Relaxed structures: I4/mcm AgAuF4(110) on I-42d AgInS2(110)

1 cell of AgAuF4(110) on 1 of AgInS2(110), with [1-1-1] along [1-11]; the film is strained by +4.5% and +3.9% in the plane and −3.6% along its normal. The learned potential PET-MAD placed the film on the substrate, for up to three pairs of terminations. DFT then relaxed up to 6 Å on each side of the interface, with the rest of the substrate held and the rest of the film rigid, and the same atoms of each slab alone.

The interface (23 Ag, 12 Au, 48 F, 11 In and 22 S atoms), relaxed in r2SCAN+rVV10:
116
Lattice="6.9847 0 0 -2.0399 6.6801 0 0 0 60.48" pbc="T T F"
S 2.33 0.765 7.51
S 4.901 4.124 8.024
In -1.606 6.461 8.522
Ag 2.694 2.942 8.56
Ag 3.2 0.148 9.786
S 5.764 0.765 10.037
In 5.97 3.222 10.042
S 1.252 4.226 10.152
S 2.403 0.873 12.134
In 2.472 3.355 12.121
S 4.822 4.103 12.073
Ag -2.015 6.637 12.14
In 3.492 0 14.197
S 5.831 0.801 14.239
Ag -1.02 3.34 14.197
S 1.37 4.209 14.154
S 2.339 0.801 16.232
In 0 0 16.275
Ag 2.472 3.34 16.275
S 4.862 4.209 16.317
S 5.882 0.869 18.31
Ag 3.492 0 18.352
In -1.02 3.34 18.352
S 1.319 4.141 18.395
Ag 0 0 20.43
In 2.472 3.34 20.43
S 4.811 4.141 20.388
S 2.39 0.869 20.473
In 3.492 0 22.508
Ag -1.02 3.34 22.508
S 1.37 4.209 22.465
S 5.831 0.801 22.55
In 0.008 0.003 24.569
S 2.343 0.789 24.555
Ag 2.485 3.352 24.597
S 4.893 4.22 24.67
S 5.669 0.949 26.452
In -0.985 3.398 26.74
S 1.39 4.049 26.808
Ag 1.331 6.596 26.796
Ag 4.475 6.206 28.225
In 2.627 2.857 28.637
S 1.879 0.566 28.697
S 4.841 3.905 28.864
Ag 1.495 6.366 30.178
F 1.628 3.867 30.402
F 3.573 2.082 30.838
F 2.924 6.126 31.92
F -0.276 1.648 32.037
Au 4.872 6.397 32.041
Au 2.421 3.06 32.056
F 5.064 4.465 32.106
F -0.184 6.648 32.142
F 1.217 4.026 33.264
F 3.366 2.21 33.522
Ag 5.841 3.061 33.901
Ag 1.303 6.404 34.021
F 5.661 0.57 34.532
F -1.088 5.567 34.567
F 2.493 1.122 35.886
F 0.341 2.704 35.895
Au 2.276 3.081 35.895
F 4.208 3.455 35.884
F 2.074 5.039 35.891
Au 4.753 6.42 35.889
F 5.692 0.553 37.272
F -1.126 5.609 37.269
Ag 5.768 3.081 37.806
Ag 1.265 6.42 37.803
F 1.17 3.899 38.343
F 3.391 2.259 38.35
F 1.736 0.115 39.716
F -0.399 1.699 39.723
Au 2.281 3.08 39.72
F 4.966 4.462 39.718
F 2.814 6.044 39.727
Au 4.748 6.421 39.727
F 3.386 2.268 41.101
F 1.18 3.893 41.103
Ag 5.777 3.08 41.635
Ag 1.256 6.421 41.637
F 5.682 0.559 42.175
F -1.121 5.599 42.182
F 2.493 1.122 43.549
F 4.208 3.455 43.547
F 0.341 2.704 43.558
Au 2.276 3.081 43.559
F 2.074 5.039 43.554
Au 4.753 6.42 43.552
F 5.692 0.553 44.935
F -1.126 5.609 44.932
Ag 5.768 3.081 45.469
Ag 1.265 6.42 45.467
F 3.391 2.259 46.014
F 1.17 3.899 46.006
F 1.736 0.115 47.379
F -0.399 1.699 47.386
Au 2.281 3.08 47.384
F 4.966 4.462 47.381
F 2.814 6.044 47.39
Au 4.748 6.421 47.39
F 3.422 2.223 48.709
F 1.139 3.939 48.708
Ag 5.779 3.083 49.246
Ag 1.256 6.423 49.409
F 5.834 0.722 50.078
F -1.254 5.453 50.087
F 2.451 1.146 51.188
F 0.363 2.86 51.18
Au 2.289 3.083 51.163
F 4.216 3.306 51.17
F 2.132 5.02 51.17
Au 4.754 6.427 51.468
F 5.891 0.8 52.844
Ag 5.78 3.092 52.888
F -1.33 5.383 52.851

The strained slab of I4/mcm AgAuF4(110) alone (12 Ag, 12 Au and 48 F atoms), relaxed in r2SCAN+rVV10:
72
Lattice="6.9847 0 0 -2.0399 6.6801 0 0 0 35.84" pbc="T T F"
F 3.142 2.024 6.75
Ag 1.234 6.427 6.695
F 1.358 4.15 6.756
Au 2.253 3.086 8.129
F -0.388 1.678 8.426
F 4.902 4.489 8.415
F 2.799 6.21 8.411
Au 4.729 6.424 8.424
F -0.325 6.638 8.418
F 3.229 2.101 9.5
F 1.284 4.068 9.506
Ag 5.739 3.081 10.192
Ag 1.234 6.422 10.321
F 5.617 0.601 10.855
F -1.118 5.557 10.853
F 2.463 1.121 12.17
F 0.311 2.704 12.179
Au 2.246 3.081 12.179
F 4.178 3.455 12.168
F 2.043 5.038 12.175
Au 4.722 6.419 12.173
F 5.662 0.552 13.556
F -1.157 5.608 13.553
Ag 5.737 3.08 14.09
Ag 1.235 6.419 14.087
F 3.361 2.259 14.634
F 1.139 3.898 14.627
F 1.705 0.114 15.999
F -0.429 1.698 16.006
Au 2.25 3.079 16.004
F 4.935 4.461 16.002
F 2.783 6.044 16.011
Au 4.718 6.421 16.011
F 3.356 2.268 17.385
F 1.149 3.893 17.387
Ag 5.747 3.079 17.919
Ag 1.225 6.42 17.921
F 5.651 0.558 18.459
F -1.152 5.599 18.466
F 2.463 1.121 19.833
F 0.311 2.704 19.842
Au 2.246 3.081 19.842
F 4.178 3.455 19.831
F 2.043 5.038 19.838
Au 4.722 6.419 19.836
F 5.662 0.552 21.219
F -1.157 5.608 21.216
Ag 5.737 3.08 21.753
Ag 1.235 6.419 21.75
F 3.361 2.259 22.298
F 1.139 3.898 22.29
F 1.705 0.114 23.663
F -0.429 1.698 23.67
Au 2.25 3.079 23.668
F 4.935 4.461 23.665
F 2.783 6.044 23.674
Au 4.718 6.421 23.674
F 3.391 2.222 24.993
F 1.109 3.938 24.991
Ag 5.748 3.083 25.53
Ag 1.225 6.423 25.692
F 5.803 0.721 26.362
F -1.284 5.452 26.371
Au 2.258 3.083 27.447
F 2.42 1.145 27.472
F 0.332 2.859 27.464
F 4.186 3.305 27.454
F 2.101 5.019 27.454
Au 4.723 6.427 27.752
F 5.86 0.799 29.128
F -1.361 5.382 29.135
Ag 5.75 3.091 29.172
